Relaxed structures: P63/mmc Ti(0001) on Pbcn CaB2O4(101)

15 cells of Ti(0001) on 2 of CaB2O4(101), with [11-20] along [010]; the film is strained by +3.5% and −2.7% in the plane and −0.7% along its normal. The learned potential PET-MAD placed the film on the substrate, for up to three pairs of terminations. DFT then relaxed up to 6 Å on each side of the interface, with the rest of the substrate held and the rest of the film rigid, and the same atoms of each slab alone.

The interface (B56Ca28O112Ti75), relaxed in r2SCAN+rVV10:
271
Lattice="-8.5528 0 0 -4.2764 -13.1272 0 0 0 43.2" pbc="T T F"
O -9.167 -6.912 6.822
O -4.89 -6.912 6.822
B -7.829 -7.209 7.036
B -3.553 -7.209 7.036
O -7.387 -8.444 7.116
O -3.111 -8.444 7.116
O -7.035 -6.053 7.251
O -2.758 -6.053 7.251
B -9.944 -6.099 7.581
B -5.668 -6.099 7.581
O -5.235 -2.638 7.888
O -0.959 -2.638 7.888
Ca -7.574 -3.892 8.2
Ca -3.297 -3.892 8.2
Ca -11.653 -10.138 8.383
Ca -7.377 -10.138 8.383
B -5.651 -1.584 8.535
B -1.375 -1.584 8.535
O -9.535 -5.292 8.58
O -5.259 -5.292 8.58
O -7.04 -1.441 8.743
O -2.764 -1.441 8.743
O -4.899 -0.549 9.128
O -0.623 -0.549 9.128
B -7.796 -0.334 9.061
B -3.52 -0.334 9.061
O -11.633 -12.232 9.341
O -7.356 -12.232 9.341
O -9.613 -9.965 9.419
O -5.337 -9.965 9.419
B -9.222 -8.819 9.989
B -4.946 -8.819 9.989
O -7.842 -8.668 10.115
O -3.566 -8.668 10.115
O -9.981 -7.775 10.456
O -5.705 -7.775 10.456
O -7.57 -3.937 10.488
O -3.293 -3.937 10.488
B -7.083 -7.628 10.628
B -2.807 -7.628 10.628
Ca -9.729 -11.9 10.809
Ca -5.452 -11.9 10.809
Ca -9.527 -5.275 10.836
Ca -5.25 -5.275 10.836
B -7.132 -2.947 11.241
B -2.856 -2.947 11.241
O -7.518 -6.564 11.265
O -3.242 -6.564 11.265
O -5.75 -2.86 11.461
O -1.473 -2.86 11.461
O -7.888 -1.982 11.899
O -3.612 -1.982 11.899
B -4.995 -1.771 11.855
B -0.718 -1.771 11.855
O -11.684 -11.434 12.13
O -7.407 -11.434 12.13
O -5.433 -0.576 12.229
O -1.157 -0.576 12.229
O -9.224 -10.039 12.531
O -4.948 -10.039 12.531
B -7.838 -10.258 12.565
B -3.561 -10.258 12.565
O -11.362 -9.167 12.989
O -7.086 -9.167 12.989
B -9.976 -9.071 13.188
B -5.699 -9.071 13.188
O -9.54 -5.409 13.178
O -5.264 -5.409 13.178
Ca -7.577 -6.741 13.559
Ca -3.301 -6.741 13.559
Ca -7.39 -0.177 13.559
Ca -3.114 -0.177 13.559
O -9.54 -8.073 13.94
O -5.264 -8.073 13.94
B -9.976 -4.411 13.93
B -5.699 -4.411 13.93
O -7.086 -4.315 14.129
O -2.809 -4.315 14.129
O -9.224 -3.443 14.587
O -4.948 -3.443 14.587
B -7.838 -3.224 14.553
B -3.561 -3.224 14.553
O -9.704 -12.862 14.872
O -5.427 -12.862 14.872
O -7.402 -2.039 14.948
O -3.126 -2.039 14.948
O -12.158 -11.459 15.233
O -7.882 -11.459 15.233
B -9.268 -11.677 15.267
B -4.992 -11.677 15.267
O -10.02 -10.586 15.691
O -5.743 -10.586 15.691
B -11.406 -10.49 15.89
B -7.13 -10.49 15.89
O -7.565 -6.828 15.88
O -3.289 -6.828 15.88
Ca -9.528 -8.16 16.261
Ca -5.252 -8.16 16.261
Ca -5.439 -1.597 16.261
Ca -1.163 -1.597 16.261
O -7.565 -9.492 16.642
O -3.289 -9.492 16.642
B -7.13 -5.83 16.632
B -2.853 -5.83 16.632
O -10.02 -5.734 16.831
O -5.743 -5.734 16.831
O -7.882 -4.862 17.289
O -3.605 -4.862 17.289
B -9.268 -4.644 17.255
B -4.992 -4.644 17.255
O -7.402 -1.154 17.574
O -3.126 -1.154 17.574
O -5.427 -3.458 17.65
O -1.151 -3.458 17.65
O -9.224 -12.878 17.935
O -4.948 -12.878 17.935
B -12.114 -13.096 17.969
B -7.838 -13.096 17.969
O -11.362 -12.005 18.393
O -7.086 -12.005 18.393
B -9.976 -11.909 18.592
B -5.699 -11.909 18.592
O -9.54 -8.247 18.582
O -5.264 -8.247 18.582
Ca -7.577 -9.579 18.963
Ca -3.301 -9.579 18.963
Ca -7.39 -3.016 18.963
Ca -3.114 -3.016 18.963
O -9.54 -10.911 19.344
O -5.264 -10.911 19.344
B -9.976 -7.249 19.334
B -5.699 -7.249 19.334
O -7.086 -7.153 19.533
O -2.809 -7.153 19.533
O -9.224 -6.281 19.991
O -4.948 -6.281 19.991
B -7.838 -6.063 19.957
B -3.561 -6.063 19.957
O -5.467 -2.573 20.285
O -1.188 -2.593 20.33
O -7.402 -4.879 20.352
O -3.126 -4.878 20.353
O -7.921 -1.168 20.62
O -3.652 -1.162 20.65
B -5.036 -1.393 20.7
B -0.751 -1.391 20.67
O -1.506 -0.287 21.043
O -5.796 -0.306 21.14
O -7.493 -9.755 21.3
O -3.293 -9.733 21.264
B -7.188 -0.232 21.337
B -2.877 -0.229 21.327
Ca -9.494 -11.046 21.609
Ca -5.242 -11.034 21.662
Ca -9.716 -4.465 21.678
Ca -5.449 -4.457 21.664
B -7.089 -8.737 22.049
B -2.847 -8.702 21.971
O -11.931 -12.4 22.125
O -10.001 -8.574 22.087
O -7.563 -12.409 22.156
O -5.716 -8.651 22.322
O -3.587 -7.65 22.497
O -7.864 -7.73 22.596
B -9.252 -7.53 22.601
B -4.966 -7.526 22.66
O -7.424 -4.096 22.998
O -3.109 -4.033 22.989
O -9.667 -6.365 23.1
O -5.408 -6.352 23.113
O -4.905 -2.574 23.192
B -3.546 -2.864 23.428
B -7.856 -2.934 23.459
O -9.235 -2.723 23.561
O -7.094 -1.788 23.679
O -9.616 -11.293 23.862
B -5.738 -1.838 24.003
O -2.789 -1.849 24.024
Ca -3.136 -5.96 24.236
O -11.354 -9.76 24.274
Ca -7.432 -6.042 24.285
Ca -11.612 -12.479 24.436
B -10.022 -10.13 24.407
Ca -7.797 -12.58 24.485
B -1.488 -2.109 24.483
O -5.376 -12.051 24.837
O -5.32 -1.014 24.974
O -9.186 -9.243 25.065
O -7.047 -10.388 25.242
B -5.665 -10.836 25.527
O -4.815 -9.665 25.535
B -3.442 -9.166 25.453
O -3.619 -7.73 25.541
B -7.845 -9.254 25.626
O -7.198 -7.974 25.644
O -1.121 -1.688 25.724
Ti -5.401 -12.86 26.809
Ti -5.38 -1.856 26.845
Ti -5.466 -7.574 26.913
Ti -9.863 -9.963 27.149
Ti -2.612 -7.512 27.232
Ti -8.189 -2.197 27.244
Ti -8.286 -7.44 27.283
Ti -9.731 -4.97 27.325
Ti -6.821 -4.7 27.333
Ti -4.034 -4.679 27.339
Ti -2.54 -2.302 27.276
Ti -7.062 -10.552 27.446
Ti -4.138 -10.343 27.39
Ti -11.199 -12.708 27.616
Ti -8.244 -12.839 27.709
Ti -5.507 -8.993 29.389
Ti -6.833 -6.504 29.415
Ti -4.095 -6.525 29.377
Ti -1.132 -1.227 29.4
Ti -11.201 -9.157 29.543
Ti -9.742 -6.553 29.528
Ti -2.55 -3.962 29.541
Ti -8.345 -3.913 29.48
Ti -5.454 -3.793 29.456
Ti -6.796 -1.356 29.538
Ti -4.109 -11.799 29.641
Ti -9.705 -11.57 29.575
Ti -8.357 -9.1 29.557
Ti -4.013 -1.44 29.567
Ti -6.78 -11.868 29.691
Ti -11.158 -12.782 31.826
Ti -8.307 -12.782 31.826
Ti -5.457 -12.782 31.826
Ti -9.733 -10.156 31.826
Ti -6.882 -10.156 31.826
Ti -4.031 -10.156 31.826
Ti -8.307 -7.531 31.826
Ti -5.457 -7.531 31.826
Ti -2.606 -7.531 31.826
Ti -9.733 -4.905 31.826
Ti -6.882 -4.905 31.826
Ti -4.031 -4.905 31.826
Ti -8.307 -2.28 31.826
Ti -5.457 -2.28 31.826
Ti -2.606 -2.28 31.826
Ti -9.737 -11.749 34.169
Ti -6.886 -11.749 34.169
Ti -4.035 -11.749 34.169
Ti -11.163 -9.124 34.169
Ti -8.312 -9.124 34.169
Ti -5.461 -9.124 34.169
Ti -9.737 -6.498 34.169
Ti -6.886 -6.498 34.169
Ti -4.035 -6.498 34.169
Ti -8.312 -3.873 34.169
Ti -5.461 -3.873 34.169
Ti -2.61 -3.873 34.169
Ti -6.886 -1.247 34.169
Ti -4.035 -1.247 34.169
Ti -1.184 -1.247 34.169
Ti -11.164 -12.731 36.331
Ti -8.313 -12.731 36.331
Ti -5.463 -12.731 36.331
Ti -9.739 -10.105 36.331
Ti -6.888 -10.105 36.331
Ti -4.037 -10.105 36.331
Ti -8.313 -7.48 36.331
Ti -5.463 -7.48 36.331
Ti -2.612 -7.48 36.331
Ti -9.739 -4.854 36.331
Ti -6.888 -4.854 36.331
Ti -4.037 -4.854 36.331
Ti -8.313 -2.229 36.331
Ti -5.463 -2.229 36.331
Ti -2.612 -2.229 36.331

The strained slab of P63/mmc Ti(0001) alone (Ti75), relaxed in r2SCAN+rVV10:
75
Lattice="-8.5528 0 0 -4.2764 -13.1272 0 0 0 22.4" pbc="T T F"
Ti -11.157 -12.79 6.721
Ti -8.308 -12.787 6.721
Ti -5.457 -12.789 6.714
Ti -9.732 -10.163 6.714
Ti -6.88 -10.163 6.718
Ti -4.03 -10.164 6.722
Ti -8.307 -7.539 6.724
Ti -5.456 -7.537 6.712
Ti -2.605 -7.539 6.718
Ti -9.732 -4.912 6.712
Ti -6.879 -4.914 6.719
Ti -4.028 -4.915 6.724
Ti -8.308 -2.29 6.724
Ti -5.456 -2.286 6.713
Ti -2.604 -2.286 6.719
Ti -9.73 -11.801 8.86
Ti -6.876 -11.805 8.859
Ti -4.03 -11.807 8.859
Ti -11.152 -9.18 8.859
Ti -8.305 -9.184 8.86
Ti -5.454 -9.176 8.859
Ti -6.874 -6.555 8.86
Ti -4.029 -6.559 8.86
Ti -9.732 -6.55 8.858
Ti -8.305 -3.934 8.86
Ti -5.453 -3.924 8.858
Ti -2.597 -3.928 8.86
Ti -6.875 -1.306 8.86
Ti -4.029 -1.305 8.858
Ti -1.177 -1.299 8.86
Ti -11.155 -12.839 11.203
Ti -8.304 -12.839 11.203
Ti -5.453 -12.839 11.203
Ti -9.729 -10.213 11.203
Ti -6.878 -10.213 11.203
Ti -4.027 -10.213 11.203
Ti -8.304 -7.588 11.203
Ti -5.453 -7.588 11.203
Ti -2.602 -7.588 11.203
Ti -9.729 -4.963 11.203
Ti -6.878 -4.963 11.203
Ti -4.027 -4.963 11.203
Ti -8.304 -2.337 11.203
Ti -5.453 -2.337 11.203
Ti -2.602 -2.337 11.203
Ti -9.734 -11.806 13.545
Ti -6.883 -11.806 13.545
Ti -4.032 -11.806 13.545
Ti -11.159 -9.181 13.545
Ti -8.308 -9.181 13.545
Ti -5.457 -9.181 13.545
Ti -9.734 -6.555 13.545
Ti -6.883 -6.555 13.545
Ti -4.032 -6.555 13.545
Ti -8.308 -3.93 13.545
Ti -5.457 -3.93 13.545
Ti -2.606 -3.93 13.545
Ti -6.883 -1.304 13.545
Ti -4.032 -1.304 13.545
Ti -1.181 -1.304 13.545
Ti -11.161 -12.788 15.708
Ti -8.31 -12.788 15.708
Ti -5.459 -12.788 15.708
Ti -9.735 -10.162 15.708
Ti -6.884 -10.162 15.708
Ti -4.033 -10.162 15.708
Ti -8.31 -7.537 15.708
Ti -5.459 -7.537 15.708
Ti -2.608 -7.537 15.708
Ti -9.735 -4.912 15.708
Ti -6.884 -4.912 15.708
Ti -4.033 -4.912 15.708
Ti -8.31 -2.286 15.708
Ti -5.459 -2.286 15.708
Ti -2.608 -2.286 15.708
